Relaxed point defects in RuBr2 (P-3m1)

Each is one defect in a periodic cell, named by the atoms that it adds and removes. Nearby atoms may have rearranged, and its site needn't be the most stable one. Unless it was free, the lattice is the bulk crystal's, which may come from another functional.

One Br vacancy (Br35Ru18, charge -1), relaxed in r2SCAN+rVV10:
53
Lattice="11.2036 0 0 5.6018 9.7026 0 0 0 11.441" pbc="T T T"
Ru 5.602 3.228 0.048
Ru 7.478 6.474 0.035
Ru 14.932 6.473 0.045
Br 3.674 2.144 1.332
Br 7.533 2.144 1.335
Br 13.03 5.346 1.331
Br 9.38 5.353 1.332
Br 11.203 8.626 1.318
Br 7.455 8.68 1.329
Br 14.961 8.684 1.333
Br 5.608 5.396 1.378
Br 1.858 1.082 4.366
Br 5.603 1.076 4.373
Br 9.351 1.084 4.368
Br 3.734 4.308 4.375
Br 7.473 4.308 4.374
Br 11.206 4.294 4.36
Br 5.606 7.545 4.376
Br 9.34 7.541 4.37
Br 13.071 7.54 4.37
Ru 1.869 3.231 5.711
Ru 5.606 3.233 5.711
Ru 9.342 3.235 5.711
Ru 3.738 6.466 5.71
Ru 7.475 6.464 5.71
Ru 11.206 6.456 5.706
Ru 5.606 9.701 5.712
Ru 9.335 9.701 5.705
Ru 13.079 9.7 5.703
Br 7.476 2.154 7.049
Br 11.208 8.62 7.042
Br 3.738 2.155 7.05
Br 11.208 2.154 7.05
Br 5.609 5.391 7.051
Br 9.341 5.387 7.055
Br 13.076 5.387 7.051
Br 7.473 8.621 7.051
Br 14.944 8.623 7.05
Br 1.846 1.097 10.088
Br 5.602 1.098 10.105
Br 9.358 1.095 10.095
Br 11.208 4.29 10.09
Br 9.323 7.54 10.094
Br 13.087 7.538 10.1
Br 3.75 4.319 10.156
Br 7.466 4.302 10.164
Br 5.595 7.553 10.164
Ru 3.72 0.01 11.4
Ru 7.485 0.008 11.402
Ru 11.207 0.138 11.372
Ru 9.458 3.174 11.375
Ru 12.959 3.171 11.375
Ru 11.205 6.454 11.401

One Ru vacancy (Br36Ru17, charge -2), relaxed in r2SCAN+rVV10:
53
Lattice="11.2036 0 0 5.6018 9.7026 0 0 0 11.441" pbc="T T T"
Ru 5.604 3.233 0.008
Br 3.729 2.149 1.327
Br 7.482 2.149 1.327
Br 5.605 5.4 1.328
Br 9.347 5.391 1.328
Br 13.071 5.391 1.324
Br 11.208 8.618 1.322
Br 11.204 2.239 1.387
Br 7.548 8.576 1.388
Br 14.871 8.582 1.384
Br 1.865 1.076 4.372
Br 5.601 1.061 4.36
Br 9.336 1.077 4.373
Br 3.72 4.319 4.36
Br 7.481 4.318 4.361
Br 11.202 4.329 4.395
Br 5.6 7.546 4.373
Br 9.351 7.536 4.396
Br 13.056 7.538 4.396
Ru 0 -0.001 5.714
Ru 3.732 -0.001 5.714
Ru 7.473 0 5.715
Ru 1.866 3.231 5.714
Ru 5.601 3.233 5.685
Ru 9.339 3.231 5.714
Ru 3.737 6.47 5.715
Ru 7.468 6.471 5.715
Ru 11.205 6.468 5.743
Br 3.75 2.164 7.033
Br 7.456 2.166 7.032
Br 5.604 5.372 7.033
Br 11.206 2.155 7.055
Br 9.326 5.383 7.068
Br 13.086 5.383 7.069
Br 7.47 8.625 7.055
Br 11.206 8.64 7.068
Br 14.942 8.625 7.056
Br 1.94 1.117 10.039
Br 9.262 1.121 10.037
Br 5.605 7.462 10.041
Br 5.602 1.081 10.102
Br 3.739 4.307 10.101
Br 7.464 4.308 10.095
Br 11.204 4.297 10.098
Br 9.328 7.549 10.098
Br 13.083 7.551 10.096
Ru 1.859 3.215 11.434
Ru 9.347 3.216 11.433
Ru 3.746 6.482 11.432
Ru 7.463 6.481 11.433
Ru 11.208 6.466 11.415
Ru 9.319 9.7 11.433
Ru 13.093 9.701 11.433

One Ru vacancy (Br36Ru17, charge -1, atomic moments summing to 0.9 μB), relaxed in r2SCAN+rVV10:
53
Lattice="11.2036 0 0 5.6018 9.7026 0 0 0 11.441" pbc="T T T"
Ru 3.722 0.002 -0.001
Ru 1.862 3.212 0.005
Ru 5.61 3.233 0.016
Ru 9.365 3.187 0
Br 7.484 2.141 1.336
Br 3.737 2.152 1.339
Br 5.601 5.407 1.333
Br 9.334 5.39 1.305
Br 13.062 5.4 1.324
Br 11.206 8.609 1.322
Br 11.216 2.249 1.376
Br 7.552 8.583 1.38
Br 14.86 8.571 1.375
Br 1.865 1.076 4.371
Br 5.602 1.062 4.361
Br 9.337 1.075 4.373
Br 3.722 4.32 4.361
Br 7.48 4.319 4.36
Br 11.201 4.329 4.394
Br 5.601 7.546 4.375
Br 9.35 7.535 4.396
Br 13.057 7.538 4.399
Ru 0.001 -0.001 5.712
Ru 7.471 0 5.714
Ru 1.866 3.232 5.711
Ru 5.603 3.233 5.684
Ru 9.337 3.231 5.712
Ru 3.736 6.47 5.714
Ru 7.469 6.47 5.714
Ru 11.205 6.469 5.74
Ru 9.335 9.702 5.712
Br 3.75 2.164 7.026
Br 7.456 2.167 7.03
Br 11.205 2.155 7.05
Br 5.605 5.373 7.031
Br 9.327 5.383 7.065
Br 13.084 5.382 7.065
Br 7.47 8.626 7.053
Br 11.205 8.639 7.065
Br 14.943 8.626 7.054
Br 9.257 1.115 10.048
Br 1.95 1.127 10.053
Br 5.603 1.089 10.106
Br 3.748 4.298 10.103
Br 7.476 4.307 10.123
Br 11.209 4.291 10.094
Br 5.595 7.45 10.052
Br 13.073 7.546 10.089
Br 9.325 7.558 10.091
Ru 3.746 6.486 11.422
Ru 7.445 6.511 11.428
Ru 11.199 6.464 11.412
Ru 13.088 9.696 11.429

One interstitial Br atom (Br37Ru18, charge +1), relaxed in r2SCAN+rVV10:
55
Lattice="11.2036 0 0 5.6018 9.7026 0 0 0 11.441" pbc="T T T"
Ru 5.62 9.404 0.011
Br 5.621 5.359 1.132
Br 9.283 5.467 1.168
Br 13.166 5.473 1.175
Br 7.622 8.341 1.154
Br 14.833 8.34 1.16
Br 11.225 8.597 1.217
Br 3.729 2.121 1.287
Br 7.524 2.119 1.293
Br 11.217 3.074 1.447
Br 11.246 0.592 2.168
Br 5.589 1.145 4.426
Br 3.709 4.388 4.437
Br 7.465 4.389 4.432
Br 5.589 7.637 4.431
Br 9.332 7.628 4.429
Br 13.05 7.628 4.429
Br 1.899 1.204 4.549
Br 9.284 1.198 4.53
Br 11.192 4.408 4.52
Ru 3.737 0.08 5.803
Ru 7.445 0.08 5.8
Ru 11.192 0.093 5.811
Ru 5.589 3.307 5.775
Ru 9.313 3.328 5.834
Ru 13.069 3.327 5.845
Ru 7.458 6.557 5.77
Ru 11.192 6.56 5.804
Ru 14.924 6.556 5.772
Br 3.75 2.22 7.127
Br 7.437 2.221 7.119
Br 5.592 5.46 7.068
Br 9.312 5.498 7.121
Br 13.073 5.503 7.127
Br 7.465 8.703 7.108
Br 11.197 8.698 7.116
Br 14.923 8.702 7.105
Br 11.189 2.232 7.158
Br 5.622 7.447 9.825
Br 3.783 4.15 9.925
Br 7.472 4.152 9.927
Br 9.381 7.54 9.933
Br 13.061 7.543 9.934
Br 5.626 1.043 10.034
Br 11.223 4.335 9.959
Br 1.763 1.038 10.194
Br 9.476 1.03 10.189
Ru 3.754 6.363 11.156
Ru 7.491 6.362 11.161
Ru 5.628 3.157 11.345
Ru 11.223 6.477 11.294
Ru 9.35 9.648 11.343
Ru 13.102 9.646 11.347
Ru 9.38 3.257 11.375
Ru 13.068 3.266 11.384

One interstitial Br atom (Br37Ru18, charge -1), relaxed in r2SCAN+rVV10:
55
Lattice="11.2036 0 0 5.6018 9.7026 0 0 0 11.441" pbc="T T T"
Br 11.218 2.313 1.022
Br 7.614 8.571 0.999
Br 14.85 8.582 1.008
Br 9.355 5.412 1.14
Br 13.107 5.413 1.148
Br 11.229 8.659 1.142
Br 3.73 2.16 1.168
Br 7.521 2.163 1.168
Br 5.633 5.449 1.163
Br 5.653 9.694 2.825
Br 5.64 1.088 4.499
Br 3.77 4.336 4.509
Br 7.517 4.334 4.507
Br 11.247 4.298 4.484
Br 9.348 7.578 4.483
Br 13.145 7.579 4.479
Br 2.021 1.167 4.641
Br 9.271 1.169 4.629
Br 5.651 7.42 4.641
Ru 11.252 6.489 5.804
Ru 0.05 0.022 5.901
Ru 3.795 0.017 5.905
Ru 7.498 0.02 5.894
Ru 1.921 3.271 5.909
Ru 5.645 3.252 5.863
Ru 9.372 3.273 5.904
Ru 3.772 6.472 5.908
Ru 7.526 6.465 5.911
Br 3.803 2.189 7.192
Br 7.491 2.186 7.185
Br 11.247 2.171 7.184
Br 5.646 5.376 7.196
Br 9.445 5.441 7.187
Br 13.058 5.445 7.188
Br 7.511 8.645 7.185
Br 11.253 8.583 7.174
Br 14.984 8.649 7.176
Br 1.885 1.102 9.912
Br 9.361 1.101 9.908
Br 5.626 1.166 9.905
Br 3.809 4.298 9.91
Br 7.43 4.295 9.901
Br 11.227 4.363 9.905
Br 5.625 7.575 9.901
Br 9.391 7.554 9.892
Br 13.072 7.553 9.896
Ru 0.017 0.02 11.189
Ru 3.775 0.023 11.18
Ru 7.476 0.023 11.183
Ru 1.896 3.272 11.193
Ru 9.346 3.276 11.185
Ru 3.752 6.473 11.181
Ru 7.506 6.469 11.174
Ru 11.231 6.492 11.228
Ru 5.622 3.252 11.287

One interstitial Ru atom (Br36Ru19, charge +2, atomic moments summing to 2 μB), relaxed in r2SCAN+rVV10:
55
Lattice="11.2036 0 0 5.6018 9.7026 0 0 0 11.441" pbc="T T T"
Ru 1.877 3.217 0.014
Ru 9.309 3.22 0.014
Ru 3.725 6.435 -0.001
Ru 7.466 6.432 0.001
Ru 5.592 9.686 0.056
Br 3.75 2.142 1.336
Br 7.442 2.141 1.337
Br 5.596 5.357 1.332
Br 9.334 5.374 1.336
Br 13.061 5.375 1.333
Br 7.522 8.576 1.333
Br 11.198 8.608 1.323
Br 14.873 8.577 1.335
Br 11.197 2.182 1.351
Ru 0.003 -0.001 2.858
Br 1.94 1.125 4.38
Br 5.617 1.094 4.392
Br 9.29 1.125 4.383
Br 3.753 4.325 4.382
Br 7.479 4.325 4.379
Br 11.217 4.344 4.383
Br 5.616 7.519 4.364
Br 9.37 7.559 4.381
Br 13.064 7.559 4.38
Ru 0.018 0.014 5.659
Ru 3.766 0.011 5.719
Ru 7.471 0.01 5.72
Ru 5.619 3.249 5.721
Ru 9.348 3.269 5.715
Ru 13.088 3.267 5.716
Ru 7.502 6.479 5.702
Ru 11.217 6.484 5.747
Ru 14.938 6.482 5.702
Br 11.22 2.153 7.016
Br 5.618 5.418 7.044
Br 7.469 8.649 7.021
Br 14.973 8.648 7.022
Br 3.746 2.172 7.061
Br 7.491 2.171 7.063
Br 9.346 5.404 7.067
Br 13.095 5.406 7.064
Br 11.221 8.641 7.071
Br 1.84 1.052 10.135
Br 5.592 1.059 10.086
Br 9.346 1.051 10.134
Br 3.719 4.295 10.093
Br 7.467 4.297 10.089
Br 11.195 4.281 10.115
Br 5.594 7.548 10.14
Br 9.323 7.53 10.094
Br 13.067 7.53 10.096
Ru 5.597 3.217 11.41
Ru 11.195 6.452 11.437
Ru 9.342 9.692 11.438
Ru 13.049 9.692 11.437

One interstitial Ru atom (Br36Ru19, charge +1, atomic moments summing to 2.9 μB), relaxed in r2SCAN+rVV10:
55
Lattice="11.2036 0 0 5.6018 9.7026 0 0 0 11.441" pbc="T T T"
Br 3.735 2.152 1.32
Br 7.457 2.151 1.318
Br 11.198 2.191 1.315
Br 5.595 5.373 1.319
Br 9.332 5.382 1.319
Br 13.063 5.382 1.32
Br 7.502 8.594 1.317
Br 11.197 8.613 1.32
Br 14.894 8.595 1.317
Ru 0.004 -0.001 2.858
Br 1.919 1.106 4.398
Br 5.616 1.087 4.396
Br 9.311 1.107 4.399
Br 3.75 4.318 4.396
Br 7.481 4.318 4.398
Br 11.219 4.329 4.396
Br 5.616 7.509 4.4
Br 9.358 7.55 4.396
Br 13.077 7.548 4.395
Ru 0.017 0.007 5.74
Ru 3.761 -0.001 5.737
Ru 5.616 3.241 5.738
Ru 1.88 3.254 5.736
Ru 9.355 3.255 5.736
Ru 3.737 6.47 5.737
Ru 7.498 6.472 5.737
Ru 13.077 9.701 5.737
Ru 11.219 6.475 5.751
Br 3.748 2.161 7.071
Br 7.488 2.162 7.07
Br 11.221 2.158 7.061
Br 5.618 5.401 7.072
Br 9.354 5.398 7.079
Br 13.086 5.397 7.078
Br 7.483 8.635 7.062
Br 11.22 8.631 7.078
Br 14.959 8.634 7.062
Br 1.855 1.067 10.095
Br 5.593 1.07 10.079
Br 9.331 1.066 10.095
Br 3.727 4.303 10.079
Br 7.46 4.304 10.08
Br 11.196 4.301 10.084
Br 5.593 7.542 10.097
Br 9.326 7.538 10.086
Br 13.064 7.538 10.086
Ru 1.871 3.23 11.42
Ru 5.595 3.225 11.407
Ru 9.318 3.23 11.419
Ru 3.728 6.447 11.421
Ru 7.46 6.447 11.421
Ru 11.196 6.458 11.42
Ru 9.338 9.701 11.42
Ru 13.052 9.7 11.42
Ru 16.797 9.694 11.416

Br in place of one Ru atom (Br37Ru17, charge +1), loosely relaxed in r2SCAN+rVV10:
54
Lattice="11.2036 0 0 5.6018 9.7026 0 0 0 11.441" pbc="T T T"
Ru 5.611 3.24 0.006
Ru 9.33 3.267 0.017
Ru 13.098 3.285 0.014
Br 5.605 9.697 0.096
Br 5.608 5.395 1.348
Br 9.352 5.415 1.329
Br 13.052 5.421 1.339
Br 7.753 8.478 1.34
Br 11.206 8.589 1.345
Br 3.758 2.164 1.365
Br 7.463 2.161 1.371
Br 11.22 2.558 1.449
Br 14.638 8.451 1.364
Br 1.862 1.071 4.374
Br 5.603 1.059 4.374
Br 9.343 1.071 4.376
Br 3.729 4.313 4.379
Br 7.479 4.315 4.377
Br 11.201 4.327 4.418
Br 9.344 7.543 4.393
Br 13.066 7.542 4.405
Br 5.604 7.553 4.374
Ru 1.866 3.23 5.717
Ru 5.607 3.224 5.706
Ru 9.337 3.23 5.718
Ru 3.739 6.471 5.72
Ru 7.472 6.471 5.719
Ru 11.201 6.476 5.734
Ru 5.604 9.701 5.719
Ru 9.334 9.701 5.718
Ru 13.076 9.701 5.719
Br 3.74 2.156 7.034
Br 7.468 2.157 7.045
Br 5.608 5.376 7.022
Br 11.205 2.148 7.063
Br 9.329 5.386 7.062
Br 13.081 5.387 7.058
Br 7.467 8.63 7.062
Br 11.205 8.642 7.065
Br 14.947 8.629 7.063
Br 5.594 7.189 9.997
Br 5.609 1.12 10.087
Br 2.135 1.232 10.093
Br 9.101 1.206 10.112
Br 3.762 4.286 10.092
Br 7.462 4.289 10.104
Br 11.207 4.319 10.081
Br 9.355 7.543 10.055
Br 13.05 7.539 10.063
Ru 3.71 6.426 11.42
Ru 7.492 6.442 11.417
Ru 11.201 6.469 11.429
Ru 9.4 9.701 11.435
Ru 13.016 9.701 11.439

Br in place of one Ru atom (Br37Ru17, charge -1), loosely relaxed in r2SCAN+rVV10:
54
Lattice="11.2036 0 0 5.6018 9.7026 0 0 0 11.441" pbc="T T T"
Ru 1.917 3.16 0.071
Ru 5.603 3.183 0.127
Ru 9.288 3.163 0.07
Ru 3.742 6.388 0.104
Ru 7.466 6.386 0.106
Ru 11.205 6.371 0.07
Ru 9.363 9.624 0.146
Ru 13.049 9.626 0.145
Br 11.205 2.156 1.413
Br 5.604 5.335 1.444
Br 9.375 5.313 1.432
Br 13.041 5.313 1.426
Br 7.506 8.537 1.421
Br 14.914 8.542 1.414
Br 3.753 2.111 1.476
Br 7.459 2.111 1.474
Br 11.21 8.467 1.502
Br 1.872 1.105 4.331
Br 5.605 1.081 4.342
Br 9.336 1.106 4.332
Br 3.739 4.377 4.328
Br 7.469 4.377 4.327
Br 11.206 4.386 4.341
Br 5.604 7.582 4.362
Br 9.348 7.571 4.391
Br 13.067 7.573 4.391
Ru 5.605 3.274 5.626
Ru 9.341 3.285 5.632
Ru 13.073 3.285 5.632
Ru 3.731 0.036 5.681
Ru 7.481 0.038 5.682
Ru 11.207 0.048 5.664
Ru 7.469 6.514 5.688
Ru 11.209 6.504 5.708
Ru 14.945 6.514 5.689
Br 11.208 2.246 6.926
Br 3.751 2.219 6.972
Br 7.462 2.22 6.974
Br 5.608 5.391 6.997
Br 9.329 5.412 7.039
Br 13.09 5.41 7.041
Br 7.467 8.671 7.034
Br 14.952 8.671 7.035
Br 11.209 8.676 7.056
Br 11.207 0.603 9.752
Br 2.435 1.199 10.069
Br 8.775 1.204 10.07
Br 5.605 7.136 10.085
Br 5.602 1.005 10.247
Br 11.203 4.21 10.162
Br 3.763 4.267 10.203
Br 7.437 4.267 10.2
Br 9.33 7.489 10.211
Br 13.078 7.489 10.207

Br in place of one Ru atom (Br37Ru17, charge -3), loosely relaxed in r2SCAN+rVV10:
54
Lattice="11.2036 0 0 5.6018 9.7026 0 0 0 11.441" pbc="T T T"
Ru 11.224 6.476 0.139
Ru 3.788 0.006 0.231
Ru 7.45 0.009 0.231
Ru 5.619 3.241 0.219
Ru 1.906 3.272 0.23
Ru 9.338 3.276 0.231
Ru 7.503 6.446 0.232
Ru 3.743 6.45 0.23
Br 3.766 2.17 1.536
Br 7.475 2.171 1.534
Br 11.224 2.203 1.523
Br 5.621 5.383 1.534
Br 7.522 8.609 1.521
Br 14.91 8.609 1.533
Br 9.432 5.441 1.556
Br 13.015 5.442 1.552
Br 11.222 8.541 1.553
Br 1.849 1.064 4.285
Br 5.589 1.104 4.281
Br 9.327 1.068 4.284
Br 3.76 4.28 4.273
Br 7.411 4.278 4.269
Br 11.191 4.34 4.3
Br 5.588 7.542 4.282
Br 9.356 7.518 4.306
Br 13.033 7.522 4.309
Ru 5.586 3.221 5.639
Ru 9.319 3.239 5.573
Ru 13.058 3.231 5.575
Ru 7.464 6.446 5.575
Ru 11.195 6.458 5.637
Ru 14.923 6.451 5.579
Ru 9.328 9.687 5.581
Ru 13.055 9.693 5.583
Ru 16.789 9.689 5.578
Br 11.185 2.246 6.86
Br 7.531 8.561 6.864
Br 14.859 8.57 6.869
Br 3.712 2.139 6.971
Br 7.47 2.145 6.975
Br 5.596 5.39 6.973
Br 9.31 5.371 6.986
Br 13.083 5.368 6.989
Br 11.194 8.637 6.993
Br 11.213 0.021 8.806
Br 5.618 1.082 10.306
Br 2.24 1.288 10.259
Br 9.004 1.289 10.268
Br 3.753 4.325 10.304
Br 7.483 4.321 10.301
Br 11.221 4.287 10.258
Br 5.627 7.176 10.271
Br 9.327 7.567 10.258
Br 13.115 7.569 10.261

Br in place of one Ru atom (Br37Ru17, charge -2, atomic moments summing to 0.9 μB), loosely relaxed in r2SCAN+rVV10:
54
Lattice="11.2036 0 0 5.6018 9.7026 0 0 0 11.441" pbc="T T T"
Ru 11.222 6.476 0.125
Ru 3.769 0.003 0.216
Ru 7.463 0.01 0.219
Ru 5.613 3.236 0.22
Ru 1.893 3.258 0.216
Ru 9.328 3.271 0.219
Ru 7.497 6.437 0.215
Ru 3.744 6.453 0.215
Br 3.754 2.164 1.537
Br 7.472 2.167 1.537
Br 11.212 2.233 1.526
Br 5.616 5.383 1.533
Br 9.432 5.442 1.549
Br 13.018 5.437 1.532
Br 7.541 8.586 1.523
Br 11.22 8.551 1.531
Br 14.899 8.598 1.526
Br 1.847 1.063 4.296
Br 5.593 1.102 4.285
Br 9.337 1.066 4.298
Br 3.759 4.286 4.28
Br 7.42 4.284 4.275
Br 11.195 4.346 4.306
Br 9.361 7.521 4.308
Br 13.034 7.523 4.31
Br 5.593 7.551 4.297
Ru 5.59 3.223 5.637
Ru 9.323 3.24 5.58
Ru 13.062 3.234 5.582
Ru 7.468 6.451 5.582
Ru 11.197 6.462 5.643
Ru 14.926 6.455 5.586
Ru 9.333 9.691 5.587
Ru 13.057 9.695 5.59
Ru 16.795 9.694 5.615
Br 11.191 2.26 6.873
Br 7.548 8.559 6.877
Br 14.85 8.567 6.884
Br 3.717 2.143 6.971
Br 7.472 2.147 6.973
Br 5.598 5.392 6.971
Br 9.311 5.373 6.984
Br 13.086 5.37 6.987
Br 11.197 8.643 6.991
Br 0.016 0.022 8.82
Br 11.213 4.286 10.249
Br 9.322 7.563 10.247
Br 13.113 7.57 10.247
Br 5.615 1.082 10.302
Br 2.216 1.277 10.264
Br 9.021 1.284 10.273
Br 3.75 4.315 10.301
Br 7.469 4.309 10.288
Br 5.625 7.175 10.269

Ru in place of one Br atom (Br35Ru19, charge +1), loosely relaxed in r2SCAN+rVV10:
54
Lattice="11.2036 0 0 5.6018 9.7026 0 0 0 11.441" pbc="T T T"
Ru 3.752 0.002 0.032
Ru 5.603 3.237 0.037
Ru 3.741 6.475 0.038
Ru 7.476 6.476 0.035
Ru 11.209 6.497 0.031
Ru 13.062 9.701 0.031
Ru 11.21 0.092 0.09
Ru 9.408 3.196 0.086
Ru 13.015 3.195 0.102
Ru 11.209 2.159 1.008
Br 3.732 2.157 1.39
Br 7.484 2.158 1.382
Br 5.61 5.394 1.368
Br 9.35 5.385 1.369
Br 13.068 5.388 1.377
Br 7.472 8.64 1.375
Br 11.208 8.635 1.368
Br 14.948 8.645 1.38
Br 1.863 1.082 4.356
Br 5.605 1.083 4.364
Br 9.348 1.085 4.354
Br 3.738 4.313 4.368
Br 7.471 4.313 4.369
Br 11.205 4.302 4.352
Br 9.337 7.549 4.365
Br 13.075 7.549 4.361
Br 5.606 7.55 4.365
Ru 0.003 0.001 5.696
Ru 3.737 0.005 5.696
Ru 7.475 0.004 5.693
Ru 1.872 3.235 5.695
Ru 5.605 3.239 5.701
Ru 9.339 3.235 5.695
Ru 3.743 6.47 5.696
Ru 7.469 6.469 5.699
Ru 11.208 6.468 5.69
Br 3.737 2.157 7.038
Br 7.477 2.156 7.037
Br 11.209 2.158 7.036
Br 5.606 5.394 7.024
Br 9.344 5.392 7.033
Br 13.074 5.393 7.031
Br 7.475 8.63 7.035
Br 11.211 8.626 7.033
Br 14.941 8.629 7.034
Br 1.878 1.08 10.124
Br 5.605 1.083 10.135
Br 9.332 1.076 10.122
Br 11.21 4.323 10.135
Br 3.824 4.368 10.057
Br 7.391 4.357 10.068
Br 5.603 7.469 10.068
Br 9.339 7.557 10.135
Br 13.079 7.552 10.136

Ru in place of one Br atom (Br35Ru19, charge -1, atomic moments summing to 1.9 μB), loosely relaxed in r2SCAN+rVV10:
54
Lattice="11.2036 0 0 5.6018 9.7026 0 0 0 11.441" pbc="T T T"
Ru 3.734 6.462 0.049
Ru 11.195 0.056 0.129
Ru 5.595 3.231 0.05
Ru 9.379 3.195 0.124
Ru 13.011 3.194 0.131
Ru 7.463 6.464 0.055
Ru 11.201 6.455 0.053
Ru 9.325 9.697 0.05
Ru 13.071 9.697 0.052
Ru 11.191 2.145 1.22
Br 3.731 2.155 1.393
Br 7.46 2.154 1.396
Br 5.597 5.389 1.384
Br 9.328 5.384 1.393
Br 13.074 5.385 1.395
Br 7.463 8.616 1.398
Br 11.198 8.618 1.367
Br 14.937 8.615 1.399
Br 1.853 1.09 4.345
Br 9.354 1.095 4.338
Br 11.2 4.291 4.334
Br 5.601 1.072 4.38
Br 3.734 4.319 4.371
Br 7.465 4.316 4.371
Br 5.599 7.554 4.369
Br 9.336 7.551 4.374
Br 13.062 7.554 4.375
Ru 3.73 0.002 5.705
Ru 7.482 0.012 5.703
Ru 11.204 0.012 5.695
Ru 5.6 3.235 5.704
Ru 9.339 3.239 5.693
Ru 13.066 3.241 5.691
Ru 7.468 6.474 5.702
Ru 11.198 6.464 5.699
Ru 14.935 6.478 5.702
Br 3.724 2.165 7.043
Br 7.479 2.167 7.045
Br 11.205 2.165 7.038
Br 5.601 5.396 7.022
Br 9.336 5.391 7.043
Br 13.07 5.39 7.042
Br 7.464 8.634 7.041
Br 14.946 8.639 7.042
Br 11.212 8.634 7.073
Br 7.385 4.349 10.075
Br 3.808 4.352 10.073
Br 5.598 7.456 10.075
Br 1.83 1.091 10.198
Br 5.595 1.067 10.154
Br 9.356 1.088 10.195
Br 11.196 4.272 10.193
Br 9.33 7.535 10.154
Br 13.066 7.539 10.155
